Relaxed surfaces of HfGeSe (P4/nmm)

Miller indices refer to the conventional cell with roughly a = 3.7 Å, c = 8.2 Å. A slab's termination, or an adsorbate's site, needn't be the most stable one. Unless it was free, the lattice is the bulk crystal's, which may come from another functional.

A (001) slab (4 Ge, 4 Hf and 4 Se atoms), relaxed in r2SCAN:
12
Lattice="3.705 0 0 0 3.705 0 0 0 29.4622" pbc="T T F"
Se 2.779 2.779 7.393
Hf 0.926 0.926 8.495
Ge 2.779 0.926 10.618
Ge 0.926 2.779 10.618
Hf 2.779 2.779 12.77
Se 0.926 0.926 13.74
Se 2.779 2.779 15.722
Hf 0.926 0.926 16.692
Ge 2.779 0.926 18.844
Ge 0.926 2.779 18.844
Hf 2.779 2.779 20.967
Se 0.926 0.926 22.069

A (001) slab with CO added as an adsorbate (1 C, 16 Ge, 16 Hf, 1 O and 16 Se atoms), relaxed in r2SCAN with the first 24 atoms held:
50
Lattice="7.41 0 0 0 7.41 0 0 0 29.4622" pbc="T T F"
Se 2.779 2.779 6.143
Se 6.484 2.779 6.143
Se 2.779 6.484 6.143
Se 6.484 6.484 6.143
Hf 0.926 0.926 7.245
Hf 4.631 0.926 7.245
Hf 0.926 4.631 7.245
Hf 4.631 4.631 7.245
Ge 2.779 0.926 9.368
Ge 6.484 0.926 9.368
Ge 0.926 2.779 9.368
Ge 4.631 2.779 9.368
Ge 2.779 4.631 9.368
Ge 6.484 4.631 9.368
Ge 0.926 6.484 9.368
Ge 4.631 6.484 9.368
Hf 2.779 2.779 11.52
Hf 6.484 2.779 11.52
Hf 2.779 6.484 11.52
Hf 6.484 6.484 11.52
Se 0.926 0.926 12.49
Se 4.631 0.926 12.49
Se 0.926 4.631 12.49
Se 4.631 4.631 12.49
Se 2.78 2.779 14.47
Se 6.485 2.779 14.474
Se 2.78 6.484 14.474
Se 6.485 6.484 14.47
Hf 0.925 0.929 15.444
Hf 4.635 0.929 15.444
Hf 0.925 4.628 15.444
Hf 4.635 4.628 15.444
Ge 2.78 0.934 17.583
Ge 6.485 0.928 17.604
Ge 0.926 2.779 17.604
Ge 4.635 2.779 17.603
Ge 2.78 4.623 17.583
Ge 6.485 4.629 17.603
Ge 0.92 6.484 17.583
Ge 4.641 6.484 17.583
Hf 2.781 2.779 19.718
Hf 2.781 6.484 19.676
Hf 6.486 6.484 19.718
Hf 6.486 2.779 19.783
Se 0.969 0.886 20.815
Se 4.593 0.886 20.815
Se 0.969 4.672 20.815
Se 4.593 4.672 20.815
C 6.486 2.781 22.12
O 6.487 2.783 23.251

A (001) slab with CO added as an adsorbate (1 C, 16 Ge, 16 Hf, 1 O and 16 Se atoms), relaxed in r2SCAN with the first 24 atoms held:
50
Lattice="7.41 0 0 0 7.41 0 0 0 29.4622" pbc="T T F"
Se 2.779 2.779 6.143
Se 6.484 2.779 6.143
Se 2.779 6.484 6.143
Se 6.484 6.484 6.143
Hf 0.926 0.926 7.245
Hf 4.631 0.926 7.245
Hf 0.926 4.631 7.245
Hf 4.631 4.631 7.245
Ge 2.779 0.926 9.368
Ge 6.484 0.926 9.368
Ge 0.926 2.779 9.368
Ge 4.631 2.779 9.368
Ge 2.779 4.631 9.368
Ge 6.484 4.631 9.368
Ge 0.926 6.484 9.368
Ge 4.631 6.484 9.368
Hf 2.779 2.779 11.52
Hf 6.484 2.779 11.52
Hf 2.779 6.484 11.52
Hf 6.484 6.484 11.52
Se 0.926 0.926 12.49
Se 4.631 0.926 12.49
Se 0.926 4.631 12.49
Se 4.631 4.631 12.49
Se 2.779 2.779 14.471
Se 6.484 2.779 14.471
Se 2.779 6.484 14.471
Se 6.484 6.484 14.471
Hf 0.926 0.926 15.442
Hf 4.632 0.926 15.442
Hf 0.926 4.632 15.442
Hf 4.631 4.632 15.442
Ge 2.779 0.926 17.593
Ge 6.484 0.926 17.594
Ge 0.926 2.779 17.593
Ge 4.632 2.779 17.593
Ge 2.779 4.632 17.593
Ge 6.484 4.632 17.593
Ge 0.926 6.484 17.593
Ge 4.632 6.484 17.593
Hf 2.779 2.78 19.715
Hf 6.484 2.78 19.716
Hf 2.779 6.483 19.717
Hf 6.484 6.482 19.716
Se 0.926 0.926 20.814
Se 4.632 0.926 20.814
Se 0.926 4.631 20.815
Se 4.632 4.631 20.815
O 2.791 2.693 23.906
C 2.788 1.603 24.189
